Relaxed structures: Li5TiNAs2

In Li5TiNAs2, every Ti atom was replaced by Zr, Mo or Hf. Each began in the structure of Li5TiNAs2, and the atoms and the lattice relaxed within its symmetry.

Li5TiNAs2 (P4/mmm), relaxed in r2SCAN (our DFT code):
{"group": "P4/mmm", "cell": {"a": 5.554, "c": 3.997}, "sites": [["As", "2f", 0, 0.5, 0], ["Li", "1c", 0.5, 0.5, 0], ["Li", "4k", 0.2422, 0.2422, 0.5], ["N", "1b", 0, 0, 0.5], ["Ti", "1a", 0, 0, 0]]}

Li5TiNAs2 (P4/mmm), relaxed in TPSS (VASP):
{"group": "P4/mmm", "cell": {"a": 5.564, "c": 4.03}, "sites": [["As", "2f", 0, 0.5, 0], ["Li", "1c", 0.5, 0.5, 0], ["Li", "4k", 0.243, 0.243, 0.5], ["N", "1b", 0, 0, 0.5], ["Ti", "1a", 0, 0, 0]]}

Li5ZrNAs2 (P4/mmm), unstable to distortion according to a learned potential, relaxed in r2SCAN (our DFT code):
{"group": "P4/mmm", "cell": {"a": 5.655, "c": 4.29}, "sites": [["As", "2f", 0, 0.5, 0], ["Li", "1c", 0.5, 0.5, 0], ["Li", "4k", 0.2409, 0.2409, 0.5], ["N", "1b", 0, 0, 0.5], ["Zr", "1a", 0, 0, 0]]}

Li5ZrNAs2 (P4/mmm), unstable to distortion according to a learned potential, relaxed in TPSS (VASP):
{"group": "P4/mmm", "cell": {"a": 5.672, "c": 4.307}, "sites": [["As", "2f", 0, 0.5, 0], ["Li", "1c", 0.5, 0.5, 0], ["Li", "4k", 0.2417, 0.2417, 0.5], ["N", "1b", 0, 0, 0.5], ["Zr", "1a", 0, 0, 0]]}

Li5MoNAs2 (P4/mmm), relaxed in r2SCAN (our DFT code):
{"group": "P4/mmm", "cell": {"a": 5.546, "c": 3.953}, "sites": [["As", "2f", 0, 0.5, 0], ["Li", "1c", 0.5, 0.5, 0], ["Li", "4k", 0.248, 0.248, 0.5], ["Mo", "1a", 0, 0, 0], ["N", "1b", 0, 0, 0.5]]}

Li5MoNAs2 (P4/mmm), relaxed in TPSS (VASP):
{"group": "P4/mmm", "cell": {"a": 5.557, "c": 3.985}, "sites": [["As", "2f", 0, 0.5, 0], ["Li", "1c", 0.5, 0.5, 0], ["Li", "4k", 0.2484, 0.2484, 0.5], ["Mo", "1a", 0, 0, 0], ["N", "1b", 0, 0, 0.5]]}

Li5HfNAs2 (P4/mmm), unstable to distortion according to a learned potential, relaxed in r2SCAN (our DFT code):
{"group": "P4/mmm", "cell": {"a": 5.62, "c": 4.251}, "sites": [["As", "2f", 0, 0.5, 0], ["Hf", "1a", 0, 0, 0], ["Li", "1c", 0.5, 0.5, 0], ["Li", "4k", 0.2417, 0.2417, 0.5], ["N", "1b", 0, 0, 0.5]]}

Li5HfNAs2 (P4/mmm), unstable to distortion according to a learned potential, relaxed in TPSS (VASP):
{"group": "P4/mmm", "cell": {"a": 5.638, "c": 4.265}, "sites": [["As", "2f", 0, 0.5, 0], ["Hf", "1a", 0, 0, 0], ["Li", "1c", 0.5, 0.5, 0], ["Li", "4k", 0.2425, 0.2425, 0.5], ["N", "1b", 0, 0, 0.5]]}
